Relaxed structures from a DFT study of an O vacancy near the interface of amorphous HfO2 on amorphous InGaZn4O7

They can include metastable forms and reference structures, such as a clean host or a free molecule. Learned potentials proposed many of the starting structures, and made any amorphous part.

A reaction's end (Ga11H2Hf40In11O156Zn44), relaxed in r2SCAN:
264
Lattice="11 0 0 0 11 0 0 0 26.5684" pbc="T T T"
O 4.394 8.6 0.13
O 10.947 7.107 0.557
O 2.953 6.458 0.655
In 1.464 2.511 0.853
O 6.764 8.956 0.931
O 9.71 9.483 0.889
Zn 7.334 7.096 1.118
Zn 0.137 10.784 1.057
O 6.167 5.537 1.321
Zn 2.86 8.355 1.445
O 1.869 9.964 1.401
Zn 5.89 1.78 1.45
O 1.275 4.473 1.474
O 5.166 10.964 1.528
In 7.979 10.496 1.605
O 10.845 1.565 2.033
Zn 4.418 6.005 1.982
Zn 3.317 0.045 2.146
Zn 10.149 7.91 2.187
O 7.789 1.431 2.317
O 2.615 1.843 2.477
Zn 5.524 9.122 2.523
O 5.383 3.23 2.593
O 8.887 4.114 2.679
Zn 6.912 4.35 2.701
Ga 9.285 2.35 2.789
O 8.408 7.246 2.788
O 4.209 7.791 2.878
Zn 1.452 5.169 3.221
O 3.435 5.403 3.605
O 7.024 9.948 3.595
Zn 0.97 1.821 3.718
In 3.717 3.201 3.749
O 0.095 6.506 3.65
O 10.232 9.175 3.926
O 3.961 10.573 4.011
In 9.021 5.704 4.125
Zn 5.761 0.212 4.411
O 1.694 3.512 4.434
O 9.934 1.868 4.532
Zn 8.188 8.697 4.488
O 7.075 4.86 4.626
Ga 3.577 7.024 4.622
O 2.163 8.358 4.568
Ga 0.38 7.952 4.773
Zn 10.106 10.934 4.759
O 5.007 2.043 5.044
O 1.244 0.293 5.097
Ga 2.714 10.028 5.177
Zn 6.354 3.339 5.478
O 8.239 7.188 5.675
O 5.026 7.385 5.701
Zn 1.02 4.694 5.901
O 10.019 4.957 5.863
Zn 9.54 3.062 6.123
Zn 6.488 6.132 6.076
O 8.855 10.36 6.133
O 2.366 6.09 6.211
O 5.974 10.834 6.414
Ga 1.152 1.367 6.636
O 0.068 7.921 6.579
Zn 4.653 1.304 6.789
O 7.748 2.4 6.759
Zn 5.297 8.961 6.797
O 0.452 3.021 6.925
O 5.326 4.485 6.857
O 3.254 9.485 6.901
Ga 7.66 0.478 6.972
In 9.433 6.578 7.327
O 2.819 1.127 7.392
Zn 10.21 9.561 7.4
Zn 3.688 5.291 7.46
Zn 1.973 7.666 7.55
O 10.997 0.368 7.676
O 7.595 5.529 7.965
In 6.556 3.658 8.416
O 6.215 8.365 8.42
O 5.185 2.045 8.527
Ga 2.628 10.475 8.473
Zn 0.635 3.907 8.72
O 10.672 5.59 8.72
O 7.638 0.262 8.798
O 3.474 6.846 8.75
O 9.337 8.394 8.758
O 1.336 9.158 8.771
O 2.585 4.157 8.911
Zn 3.278 2.369 9.209
Ga 0.17 0.956 9.42
Zn 5.729 0.568 9.63
In 6.687 6.472 9.581
Zn 4.504 8.375 9.622
O 4.165 10.354 9.619
O 1.977 0.81 9.813
O 10.642 2.634 9.807
In 7.634 9.334 9.842
O 5.323 4.884 10.011
In 10.887 8.957 10.315
O 7.335 3.112 10.421
In 3.288 5.573 10.447
O 10.052 10.905 10.381
Zn 8.209 1.34 10.485
Ga 10.247 5.921 10.451
H 3.119 8.329 10.709
O 8.397 6.12 10.866
O 6.087 7.968 10.897
O 3.996 2.127 11.09
O 0.462 7.137 11.099
O 6.802 10.988 11.174
Zn 5.544 3.379 11.364
In 3.239 0.024 11.511
O 8.915 8.89 11.511
Zn 8.4 4.268 11.626
O 10.396 4.567 11.718
Zn 10.758 2.648 11.76
Zn 2.168 7.97 12.009
O 1.537 9.903 12.023
O 2.22 4.666 12.074
O 9.088 1.627 12.311
Zn 2.632 2.788 12.278
O 3.916 6.619 12.294
Zn 9.382 10.649 12.254
H 4.784 9.438 12.406
Zn 8.325 7.372 12.53
Ga 5.194 7.909 12.612
O 1.033 1.829 12.943
Zn 0.553 5.536 13.035
Zn 6.231 10.884 13.029
O 5.207 3.973 13.2
O 4.278 0.51 13.36
O 6.61 7.054 13.476
O 8.236 4.156 13.572
Zn 3.562 5.136 13.581
O 1.462 7.247 13.669
Zn 1.002 10.862 13.721
O 6.658 1.68 13.912
Ga 8.362 2.332 13.91
O 9.611 6.679 13.861
O 10.167 9.995 13.884
Zn 6.521 5.108 13.982
O 3.032 2.962 14.265
Zn 10.786 8.166 14.272
O 7.098 9.659 14.312
O 10.988 4.297 14.625
Hf 4.908 2.277 14.711
O 4.52 8.287 14.701
O 2.19 9.771 14.937
Zn 4.103 10.268 14.906
Hf 1.18 2.699 14.97
O 9.382 1.549 15.22
Hf 9.321 5.275 15.328
O 3.078 5.724 15.408
Hf 2.574 7.706 15.375
Hf 8.726 10.341 15.383
Hf 6.527 7.862 15.538
O 0.987 0.883 15.6
O 7.298 5.91 15.639
O 5.141 3.791 16.032
O 4.764 0.762 16.103
O 0.652 7.894 16.112
O 8.465 8.367 16.108
O 8.24 3.772 16.231
O 7.564 0.49 16.579
O 10.272 9.988 16.605
O 1.914 3.318 16.765
Hf 1.323 10.288 16.876
O 5.361 6.582 16.992
O 5.867 9.133 17.008
Hf 3.417 4.676 17.145
O 9.825 6.032 17.123
Hf 8.778 2.088 17.235
O 2.914 8.775 17.168
Hf 6.645 4.726 17.384
Hf 10.123 8.034 17.456
Hf 5.875 0.098 17.714
O 1.981 0.706 18.078
O 10.295 3.524 18.067
Hf 4.474 7.943 18.187
O 10.19 1.024 18.3
O 7.276 2.873 18.339
O 2.986 6.254 18.335
Hf 0.945 2.312 18.511
O 4.92 4.28 18.503
O 0.371 9.367 18.636
O 7.703 5.829 18.746
O 8.773 8.664 18.915
O 7.506 0.286 19.044
O 4.735 9.893 18.983
O 5.113 1.501 19.229
O 2.34 3.816 19.194
Hf 9.597 5.127 19.189
O 0.276 6.815 19.303
Hf 9.371 10.608 19.581
O 5.639 7.427 19.831
Hf 4.207 3.236 20.092
Hf 1.841 5.671 20.103
Hf 7.229 2 20.346
Hf 7.673 7.688 20.296
O 8.676 3.645 20.385
Hf 1.084 8.781 20.388
O 0.661 1.996 20.507
O 2.746 7.566 20.646
O 2.406 10.316 20.589
Hf 4.368 10.976 20.581
O 10.97 4.665 20.738
O 9.01 1.132 20.852
O 8.99 6.401 20.945
O 5.909 3.429 21.114
O 10.889 10.344 21.056
O 3.349 1.678 21.196
O 3.571 4.985 21.202
O 8.366 9.514 21.289
O 6.176 0.52 21.447
Hf 10.048 2.75 21.563
Hf 4.701 7.372 21.677
Hf 1.596 0.726 21.864
O 4.718 9.44 21.902
O 10.968 7.977 22.059
O 6.72 7.98 22.162
O 1.408 5.922 22.324
Hf 10.214 5.899 22.493
O 5.753 5.879 22.643
O 7.844 2.528 22.666
Hf 6.607 10.032 22.725
O 10.843 1.151 22.946
O 1.724 3.216 22.94
Hf 9.905 9.861 22.861
Hf 6.543 4.063 22.991
O 1.616 9.72 23.03
Hf 2.941 4.646 23.147
O 10.303 3.941 23.205
O 3.582 7.289 23.372
O 8.279 5.478 23.455
Hf 1.553 7.7 23.463
O 4.622 3.469 23.636
O 8.296 10.88 23.563
O 2.366 0.976 23.809
O 8.853 8.251 23.778
Hf 7.113 7.073 24.103
O 5.732 0.586 24.239
Hf 0.537 2.455 24.5
O 10.963 6.717 24.479
O 6.074 8.886 24.51
Hf 7.756 1.492 24.664
O 10.768 9.685 24.767
Hf 4.067 1.872 24.867
Zn 9.139 4.13 24.905
O 2.457 5.664 24.852
O 7.184 3.564 24.984
Hf 1.841 10.416 25.044
O 9.545 2.087 25.108
O 5.604 6.098 25.254
O 2.139 8.39 25.293
Hf 3.913 7.14 25.478
O 2.399 2.911 25.587
O 10.985 4.101 25.738
Hf 9.851 8.095 25.654
O 3.673 0.017 25.778
O 8.183 7.008 25.919
O 0.811 0.887 26.062
Hf 5.565 10.169 26.075
O 7.298 0.366 26.321
Zn 5.91 4.387 26.279
O 5.114 2.589 26.391
Hf 1.092 5.64 26.405

A reaction's end (Ga11H2Hf40In11O156Zn44), relaxed in HSE06:
264
Lattice="11 0 0 0 11 0 0 0 26.5684" pbc="T T T"
O 4.405 8.599 0.075
O 10.942 7.11 0.53
O 2.959 6.453 0.615
In 1.476 2.529 0.85
O 6.756 8.968 0.919
O 9.708 9.493 0.873
Zn 0.126 10.812 1.049
Zn 7.327 7.104 1.104
O 1.897 9.997 1.245
O 6.151 5.552 1.295
Zn 5.883 1.792 1.446
O 1.272 4.488 1.445
Zn 2.877 8.372 1.398
O 5.157 10.975 1.487
In 7.973 10.499 1.581
O 10.848 1.593 1.998
Zn 4.406 6.014 1.978
Zn 3.308 0.069 2.129
O 7.8 1.438 2.245
Zn 10.15 7.898 2.183
O 2.607 1.859 2.465
Zn 5.511 9.154 2.519
O 5.346 3.251 2.556
Ga 9.276 2.37 2.746
O 8.861 4.128 2.658
Zn 6.879 4.366 2.7
O 8.403 7.239 2.77
O 4.192 7.814 2.845
Zn 1.443 5.18 3.203
O 3.428 5.423 3.598
O 0.08 6.518 3.635
O 7.019 9.966 3.572
Zn 0.953 1.848 3.716
In 3.711 3.214 3.749
O 10.224 9.178 3.91
O 3.954 10.565 3.985
In 9.009 5.695 4.116
Zn 5.748 0.215 4.429
O 1.689 3.538 4.411
Zn 8.174 8.659 4.411
O 9.919 1.883 4.478
O 7.057 4.872 4.612
Ga 3.572 7.044 4.605
O 2.151 8.363 4.559
Zn 10.075 10.95 4.715
Ga 0.367 7.955 4.767
O 4.998 2.066 5.031
O 1.241 0.303 5.075
Ga 2.705 10.034 5.164
Zn 6.345 3.363 5.511
O 8.239 7.188 5.655
O 5.019 7.405 5.688
Zn 1.017 4.679 5.901
O 10.015 4.957 5.851
Zn 9.526 3.055 6.09
Zn 6.481 6.14 6.074
O 8.833 10.433 6.111
O 2.357 6.102 6.225
O 5.96 10.846 6.433
Ga 1.15 1.332 6.635
O 0.051 7.93 6.574
Zn 4.642 1.339 6.781
O 7.734 2.419 6.764
Zn 5.305 8.972 6.785
O 0.421 2.974 6.91
O 5.322 4.51 6.895
O 3.238 9.493 6.894
Ga 7.639 0.517 6.982
In 9.413 6.546 7.31
Zn 10.112 9.55 7.304
O 2.817 1.115 7.396
Zn 3.667 5.31 7.461
Zn 1.95 7.671 7.529
O 0.088 0.252 7.697
O 7.59 5.553 8.002
In 6.569 3.665 8.427
O 5.173 2.043 8.548
O 6.245 8.365 8.468
Ga 2.606 10.462 8.473
Zn 0.558 3.871 8.694
O 10.656 5.592 8.742
O 9.303 8.402 8.711
O 7.643 0.277 8.818
O 3.415 6.906 8.846
O 2.526 4.161 8.882
O 1.453 9.067 8.894
Zn 3.265 2.391 9.155
Ga 0.153 0.914 9.413
Zn 4.524 8.353 9.511
Zn 5.69 0.513 9.585
In 6.678 6.475 9.633
O 4.104 10.273 9.697
O 1.968 0.833 9.797
O 10.585 2.578 9.797
In 7.637 9.356 9.829
O 5.273 4.939 10.072
In 10.816 8.866 10.175
In 3.212 5.51 10.411
O 10.144 10.824 10.435
Zn 8.12 1.372 10.523
O 7.285 3.143 10.483
Ga 10.239 5.883 10.472
O 8.389 6.123 10.901
O 5.914 7.978 10.99
O 3.925 2.208 11.108
O 0.43 7.144 11.13
O 6.745 10.977 11.175
Zn 5.496 3.424 11.378
In 3.189 0.206 11.482
O 8.859 8.858 11.493
Zn 10.694 2.585 11.743
Zn 8.368 4.277 11.667
O 10.37 4.527 11.731
H 4.817 9.44 11.822
O 2.167 4.711 12.128
O 3.643 6.831 12.139
Zn 2 7.956 12.134
O 1.759 9.853 12.077
Zn 9.397 10.584 12.242
O 9.051 1.563 12.349
Zn 2.544 2.846 12.285
Zn 8.358 7.34 12.55
H 4.463 9.567 12.483
Ga 5.183 7.626 12.682
O 1.007 1.783 12.932
Zn 6.338 0.007 13.065
Zn 0.462 5.496 13.096
O 5.133 4.055 13.228
O 4.349 0.471 13.353
O 6.646 6.927 13.508
O 8.256 4.14 13.627
Zn 3.468 5.138 13.58
Zn 1.045 10.794 13.722
O 1.383 7.181 13.801
O 9.6 6.636 13.92
O 10.202 9.959 13.887
O 6.658 1.769 13.952
Ga 8.396 2.325 13.952
Zn 6.536 4.995 14.111
O 2.991 2.914 14.27
O 7.146 9.658 14.271
Zn 10.731 8.131 14.38
O 4.556 8.275 14.463
Hf 4.876 2.292 14.714
O 10.961 4.243 14.667
Zn 4.131 10.277 14.93
Hf 1.137 2.633 14.964
O 2.244 9.733 14.969
O 9.412 1.541 15.263
Hf 9.318 5.231 15.392
O 3.108 5.732 15.411
Hf 2.558 7.698 15.416
Hf 8.757 10.345 15.382
Hf 6.566 7.862 15.532
O 1.001 0.813 15.583
O 7.326 5.902 15.708
O 5.135 3.799 16.038
O 4.754 0.797 16.111
O 8.472 8.367 16.106
O 0.681 7.912 16.195
O 8.219 3.738 16.271
O 7.547 0.49 16.534
O 10.274 9.963 16.612
O 1.889 3.29 16.738
O 5.798 9.178 16.894
Hf 1.327 10.274 16.898
O 5.378 6.646 16.952
Hf 3.397 4.646 17.145
O 9.845 6.033 17.166
O 2.937 8.78 17.182
Hf 8.748 2.054 17.303
Hf 6.648 4.726 17.427
Hf 10.128 8.035 17.512
Hf 5.884 0.128 17.698
O 1.996 0.704 18.065
O 10.28 3.505 18.081
Hf 4.499 7.951 18.183
O 10.224 1.015 18.287
O 2.994 6.259 18.292
O 7.279 2.93 18.393
Hf 0.952 2.308 18.495
O 4.909 4.3 18.495
O 0.342 9.406 18.667
O 7.704 5.845 18.766
O 8.744 8.699 18.9
O 7.581 0.401 18.977
O 4.825 9.888 18.975
O 2.363 3.828 19.132
O 5.102 1.501 19.196
Hf 9.589 5.111 19.208
O 0.313 6.882 19.314
Hf 9.403 10.621 19.599
O 5.658 7.437 19.824
Hf 4.209 3.231 20.085
Hf 1.863 5.686 20.076
Hf 7.687 7.7 20.301
Hf 7.258 2.03 20.394
O 8.705 3.667 20.423
Hf 1.1 8.779 20.396
O 0.719 1.993 20.49
O 2.78 7.567 20.612
O 2.434 10.311 20.579
Hf 4.387 10.98 20.559
O 0.015 4.67 20.686
O 9.055 1.163 20.848
O 9.03 6.423 20.924
O 5.904 3.454 21.094
O 10.919 10.356 21.067
O 3.378 1.67 21.2
O 3.539 4.949 21.18
O 8.395 9.533 21.267
O 6.2 0.511 21.397
Hf 10.131 2.762 21.541
Hf 4.715 7.414 21.673
Hf 1.625 0.71 21.88
O 4.735 9.466 21.897
O 6.738 8.011 22.145
O 10.988 8.002 22.058
O 1.409 5.942 22.299
Hf 10.221 5.921 22.497
O 7.771 2.518 22.642
O 5.758 5.907 22.596
Hf 6.618 10.057 22.727
O 10.863 1.172 22.92
O 1.707 3.212 22.926
Hf 9.92 9.873 22.864
Hf 6.533 4.092 22.984
O 1.651 9.73 23.039
Hf 2.918 4.646 23.125
O 10.297 3.968 23.164
O 8.278 5.504 23.428
O 3.585 7.301 23.353
Hf 1.559 7.711 23.468
O 8.312 10.9 23.54
O 4.612 3.496 23.618
O 2.355 0.983 23.822
O 8.865 8.274 23.766
Hf 7.127 7.096 24.093
O 5.75 0.592 24.194
Hf 0.546 2.444 24.503
O 10.953 6.729 24.453
O 6.097 8.903 24.482
Hf 7.745 1.507 24.644
Hf 4.073 1.887 24.85
O 2.442 5.68 24.815
O 10.789 9.688 24.755
Zn 9.152 4.133 24.88
O 7.2 3.586 24.955
O 9.545 2.103 25.064
Hf 1.865 10.417 25.083
O 5.614 6.1 25.207
O 2.14 8.379 25.288
Hf 3.918 7.129 25.454
O 2.417 2.919 25.584
O 3.705 0.033 25.738
O -0.001 4.109 25.701
Hf 9.854 8.115 25.652
O 8.185 7.032 25.899
O 0.812 0.911 26.04
Hf 5.581 10.174 26.064
O 7.317 0.348 26.276
O 5.154 2.582 26.344
Zn 5.926 4.396 26.268
Hf 1.094 5.648 26.386

A reaction's end (Ga11H2Hf40In11O156Zn44), relaxed in HSE06:
264
Lattice="11 0 0 0 11 0 0 0 26.5684" pbc="T T T"
O 4.378 8.598 0.101
O 10.939 7.091 0.544
O 2.932 6.448 0.618
In 1.447 2.504 0.821
O 6.752 8.941 0.895
O 9.682 9.47 0.896
Zn 0.112 10.779 1.03
Zn 7.303 7.069 1.076
O 6.133 5.522 1.314
Zn 5.878 1.759 1.407
O 1.268 4.459 1.427
Zn 2.821 8.346 1.381
O 1.837 9.956 1.394
O 5.139 10.945 1.508
In 7.948 10.479 1.565
Zn 4.379 5.997 1.945
O 10.83 1.561 2.012
Zn 3.288 0.041 2.123
Zn 10.118 7.874 2.161
O 7.777 1.389 2.303
O 2.581 1.836 2.446
Zn 5.492 9.113 2.455
O 5.359 3.202 2.561
O 8.858 4.086 2.644
Ga 9.263 2.328 2.748
Zn 6.877 4.334 2.687
O 8.383 7.182 2.76
O 4.179 7.788 2.837
Zn 1.431 5.14 3.178
O 3.411 5.389 3.578
O 0.059 6.458 3.633
O 6.99 9.902 3.57
Zn 0.943 1.793 3.71
In 3.694 3.18 3.695
O 10.172 9.129 3.913
O 3.905 10.577 4.002
In 9.012 5.639 4.099
Zn 5.725 0.163 4.393
O 1.684 3.489 4.399
Zn 8.132 8.563 4.35
O 9.885 1.846 4.493
O 2.123 8.311 4.529
O 7.076 4.801 4.615
Ga 3.576 7.023 4.553
Ga 0.339 7.911 4.736
Zn 10.012 10.906 4.697
O 4.983 2.032 4.99
O 1.152 0.231 5.084
Ga 2.655 9.993 5.14
Zn 6.321 3.309 5.478
O 8.235 7.125 5.631
O 5.016 7.337 5.649
O 10.004 4.899 5.84
Zn 1.003 4.619 5.882
Zn 9.491 3.008 6.097
Zn 6.482 6.088 6.06
O 2.334 6.034 6.22
O 8.835 10.435 6.16
O 5.939 10.818 6.417
O 0.029 7.881 6.535
Ga 1.062 1.254 6.66
Zn 4.558 1.29 6.698
Zn 5.325 8.919 6.726
O 7.7 2.359 6.801
O 3.246 9.388 6.814
O 0.395 2.927 6.901
O 5.308 4.473 6.851
Ga 7.604 0.455 7.024
O 2.761 0.996 7.289
In 9.417 6.499 7.283
Zn 10.155 9.529 7.291
Zn 3.662 5.263 7.452
Zn 1.982 7.62 7.455
O 0.017 0.254 7.795
O 7.605 5.434 7.939
O 6.347 8.232 8.301
O 5.07 2.024 8.438
In 6.493 3.599 8.396
Ga 2.659 10.369 8.408
O 9.316 8.346 8.636
Zn 0.581 3.833 8.678
O 10.61 5.515 8.727
O 1.425 9.027 8.748
O 3.438 6.848 8.805
O 7.529 0.168 8.877
O 2.539 4.158 8.853
Zn 3.221 2.371 9.196
Zn 5.642 0.46 9.411
Zn 4.662 8.221 9.385
Ga 0.302 0.811 9.546
O 4.19 10.082 9.465
In 6.775 6.343 9.591
O 2.147 0.714 9.76
In 7.688 9.217 9.835
O 10.878 2.521 9.898
O 5.265 4.912 9.978
In 10.872 8.74 10.089
O 7.205 3.075 10.374
In 3.204 5.509 10.408
Ga 10.311 5.834 10.489
O 10.355 10.692 10.585
Zn 7.993 1.334 10.69
O 6.154 7.921 10.806
O 8.426 5.892 10.865
O 0.686 7.038 10.934
H 5.482 0.657 11.038
O 3.796 2.38 11.121
Zn 5.468 3.428 11.347
O 9.088 8.47 11.341
In 3.601 0.175 11.415
O 7.521 10.672 11.541
Zn 8.491 4.066 11.679
Zn 10.868 2.627 11.833
O 10.519 4.567 11.787
O 3.808 6.937 12.037
Zn 2.147 8.028 12.017
O 2.076 9.927 12.034
O 9.046 2.071 12.224
O 2.278 4.773 12.178
Zn 9.281 10.246 12.199
H 4.997 9.545 12.326
Zn 2.592 2.868 12.479
Zn 8.325 7.135 12.507
Ga 5.262 8.001 12.524
Zn 0.568 5.605 13.12
Zn 6.337 10.942 13.092
O 1.021 1.812 13.178
O 5.17 4.102 13.174
O 4.415 0.61 13.403
Zn 3.641 5.361 13.489
O 6.562 7.071 13.467
Zn 1.103 10.816 13.489
O 8.248 4.279 13.669
O 1.424 7.381 13.679
O 10.243 10.046 13.823
O 6.719 1.779 13.9
Ga 8.412 2.442 13.943
O 9.653 6.693 13.876
Zn 6.505 5.1 14.133
O 3.061 2.926 14.399
Zn 10.737 8.212 14.369
O 7.188 9.687 14.375
Hf 4.968 2.337 14.725
O 0.041 4.38 14.723
O 4.511 8.459 14.654
Zn 4.091 10.404 14.922
Hf 1.202 2.81 15.133
O 2.104 10.091 15.057
O 9.396 1.567 15.201
O 3.169 5.937 15.295
Hf 2.574 7.885 15.334
Hf 9.338 5.344 15.387
Hf 8.828 10.418 15.402
Hf 6.596 7.968 15.519
O 7.348 6.017 15.708
O 5.291 3.941 15.942
O 4.845 0.863 16.14
O 0.686 7.855 16.121
O 8.559 8.416 16.104
O 0.813 1.361 16.347
O 8.294 3.821 16.266
O 7.661 0.489 16.648
O 10.387 10.021 16.569
O 2.058 3.599 16.812
O 5.301 6.585 16.976
O 5.92 9.149 17.018
Hf 1.38 10.443 17.046
Hf 3.576 4.923 17.053
O 2.951 8.864 17.138
O 9.839 6.077 17.2
Hf 8.869 2.127 17.263
Hf 6.702 4.732 17.419
Hf 10.197 8.078 17.483
Hf 5.932 0.139 17.747
O 10.331 3.538 18.086
Hf 4.499 7.996 18.174
O 2.191 0.714 18.322
O 7.326 2.873 18.337
O 10.176 1.01 18.385
Hf 1.045 2.332 18.404
O 3.023 6.328 18.369
O 4.939 4.276 18.451
O 0.462 9.385 18.635
O 7.702 5.863 18.782
O 8.827 8.688 18.935
O 4.759 9.931 18.965
O 7.479 0.285 19.119
O 5.148 1.529 19.244
Hf 9.604 5.145 19.211
O 2.314 3.809 19.3
O 0.314 6.867 19.343
Hf 9.345 10.641 19.64
O 5.638 7.461 19.822
Hf 4.193 3.244 20.056
Hf 1.849 5.67 20.125
Hf 7.681 7.699 20.284
Hf 7.215 2.019 20.395
O 8.688 3.653 20.396
Hf 1.08 8.768 20.424
O 0.665 1.988 20.459
Hf 4.363 10.991 20.575
O 10.968 4.695 20.736
O 2.727 7.564 20.721
O 2.423 10.289 20.667
O 8.993 1.154 20.91
O 8.997 6.414 20.94
O 5.893 3.472 21.095
O 10.878 10.33 21.063
O 3.364 1.689 21.189
O 3.58 5 21.218
O 8.352 9.52 21.311
O 6.15 0.529 21.466
Hf 10.108 2.753 21.512
Hf 4.698 7.374 21.675
Hf 1.593 0.755 21.832
O 4.743 9.436 21.874
O 6.73 7.964 22.146
O 10.96 7.954 22.073
O 1.4 5.895 22.331
Hf 10.199 5.893 22.493
O 7.734 2.5 22.674
O 5.736 5.898 22.67
Hf 6.615 10.017 22.703
O 10.841 1.15 22.927
O 1.688 3.173 22.895
Hf 9.919 9.855 22.883
Hf 6.503 4.068 22.991
Hf 2.906 4.602 23.129
O 1.532 9.701 23.05
O 10.282 3.926 23.177
O 8.267 5.473 23.441
O 3.592 7.34 23.38
Hf 1.558 7.677 23.456
O 4.594 3.46 23.627
O 8.291 10.864 23.574
O 2.365 0.947 23.788
O 8.86 8.239 23.779
Hf 7.109 7.07 24.092
O 5.71 0.573 24.244
Hf 0.5 2.446 24.48
O 10.963 6.707 24.48
O 6.08 8.885 24.489
Hf 7.724 1.492 24.631
Hf 4.04 1.851 24.847
O 2.453 5.669 24.812
O 10.733 9.702 24.809
Zn 9.113 4.121 24.884
O 7.161 3.566 24.978
Hf 1.814 10.406 25.026
O 9.515 2.087 25.086
O 5.602 6.106 25.259
O 2.113 8.381 25.288
O 2.368 2.912 25.546
Hf 3.909 7.136 25.453
Hf 9.844 8.083 25.648
O 10.963 4.1 25.707
O 3.648 0.01 25.766
O 8.185 6.988 25.904
O 0.795 0.894 26.045
Hf 5.547 10.169 26.043
O 7.258 0.378 26.314
Zn 5.881 4.376 26.264
O 5.075 2.583 26.369
Hf 1.076 5.632 26.36
